Relaxed surfaces of NaSc4S5 (R-3m)

Miller indices refer to the conventional cell with roughly a = 3.7 Å, c = 46.4 Å. A slab's termination, or an adsorbate's site, needn't be the most stable one. Unless it was free, the lattice is the bulk crystal's, which may come from another functional.

A (1 0 -1 10) slab (4 Na, 20 S and 16 Sc atoms), relaxed in r2SCAN:
40
Lattice="3.7058 0 0 0 18.9267 0 0 0 23.1836" pbc="T T F"
S 0 8.5 7.324
S 0 0.356 7.532
Na 1.853 6.251 7.46
S 0 3.939 7.591
S 0 12.047 7.564
S 0 15.675 7.551
Sc 1.853 2.186 7.844
Sc 1.853 10.14 7.765
Sc 1.853 13.875 7.909
Sc 1.853 17.484 7.897
Sc 0 0.382 10.21
Sc 0 4.122 10.218
Na 0 8.03 10.161
S 1.853 10.198 10.221
S 1.853 2.238 10.312
S 1.853 5.892 10.278
Sc 0 12.027 10.286
Sc 0 15.619 10.251
S 1.853 13.824 10.384
S 1.853 17.474 10.367
S 0 0.426 12.817
S 0 4.076 12.799
Sc 1.853 2.281 12.933
Sc 1.853 5.873 12.898
S 0 12.008 12.905
S 0 15.662 12.871
S 0 7.702 12.963
Na 1.853 9.87 13.023
Sc 1.853 13.777 12.966
Sc 1.853 17.518 12.973
Sc 0 0.416 15.287
Sc 0 4.025 15.274
Sc 0 15.714 15.339
Sc 0 7.76 15.419
S 1.853 2.225 15.632
S 1.853 5.853 15.62
S 1.853 13.961 15.593
Na 0 11.649 15.724
S 1.853 17.544 15.651
S 1.853 9.4 15.859

A (0001) slab (2 Na, 10 S and 8 Sc atoms), relaxed in r2SCAN:
20
Lattice="3.7058 0 0 0 6.4186 0 0 0 30.5134" pbc="T T F"
Na 0 6.417 7.78
S 0 2.153 9.314
S 1.853 5.339 9.314
Sc 1.853 1.105 10.717
Sc 0 4.251 10.724
S 0 0 12.266
S 1.853 3.214 12.258
Sc 0 2.169 13.75
Sc 1.853 5.324 13.78
S 1.853 1.07 15.257
S 0 4.279 15.257
Sc 1.853 3.235 16.734
Sc 0 6.389 16.763
S 0 2.139 18.247
S 1.853 5.344 18.256
Sc 1.853 1.035 19.797
Sc 0 4.307 19.79
S 1.853 3.219 21.199
S 0 6.405 21.199
Na 0 2.141 22.733

A (10-17) slab (8 Na, 40 S and 32 Sc atoms), relaxed in r2SCAN:
80
Lattice="7.4116 0 0 -1.8529 17.3163 0 0 0 26.4748" pbc="T T F"
Na 0 0.487 7.348
S 1.841 2.441 7.459
S 5.571 2.442 7.459
Sc 3.706 3.906 8.152
Sc 0 3.953 8.168
S 1.861 5.844 8.292
S 5.551 5.844 8.293
S 1.852 9.383 8.833
S 5.56 9.382 8.833
Sc 0.001 7.572 8.916
Sc 3.706 7.574 8.924
S 1.853 12.913 9.32
S 5.559 12.919 9.32
Sc 0 11.106 9.447
Sc 3.707 11.105 9.448
Sc 0.015 14.633 9.939
Sc 3.691 14.633 9.94
S 5.559 16.43 9.864
S 1.853 16.406 9.962
Na 1.907 1.339 10.145
Na 5.505 1.339 10.144
S 0 3.548 10.592
S 3.706 3.552 10.586
Sc 1.85 5.342 10.975
Sc 5.561 5.341 10.976
S 0 7.106 11.35
S 3.706 7.103 11.358
Sc 1.854 8.905 11.485
Sc 5.558 8.904 11.486
S 0 10.704 11.9
S 3.705 10.705 11.902
Sc 1.854 12.542 11.961
Sc 5.557 12.542 11.962
S -0.003 14.345 12.393
S 3.709 14.346 12.394
Sc 1.853 16.209 12.574
Sc 5.558 16.212 12.569
S 1.852 0.632 12.918
S 5.56 0.633 12.918
Na 0 2.773 13.235
Na 3.705 2.779 13.24
S 1.854 4.919 13.557
S 5.558 4.919 13.557
Sc 0 6.659 13.901
Sc 3.706 6.655 13.906
S 1.856 8.523 14.082
S 5.556 8.522 14.081
Sc -0.001 10.325 14.514
Sc 3.707 10.326 14.513
S 1.852 12.163 14.574
S 5.559 12.163 14.573
Sc -0.001 13.963 14.989
Sc 3.707 13.964 14.989
S 1.853 15.762 15.124
S 5.559 15.765 15.117
Sc 1.855 0.21 15.499
Sc 5.556 0.21 15.499
S 0 1.999 15.889
S 3.706 2.003 15.883
Na 1.799 4.213 16.33
Na 5.612 4.212 16.33
S 0 6.461 16.513
Sc 1.837 8.234 16.536
Sc 5.573 8.235 16.535
S 3.705 6.438 16.61
Sc 1.853 11.762 17.028
Sc 5.557 11.763 17.027
S 3.705 9.949 17.155
S 0 9.955 17.155
S 0 13.485 17.641
S 3.705 13.486 17.642
Sc 1.852 15.296 17.559
Sc 5.559 15.293 17.551
S -0.008 17.024 18.183
S 3.713 17.024 18.182
Sc 0 1.645 18.323
Sc 3.705 1.598 18.306
S 1.865 3.11 19.015
S 5.546 3.11 19.016
Na 3.706 5.065 19.127
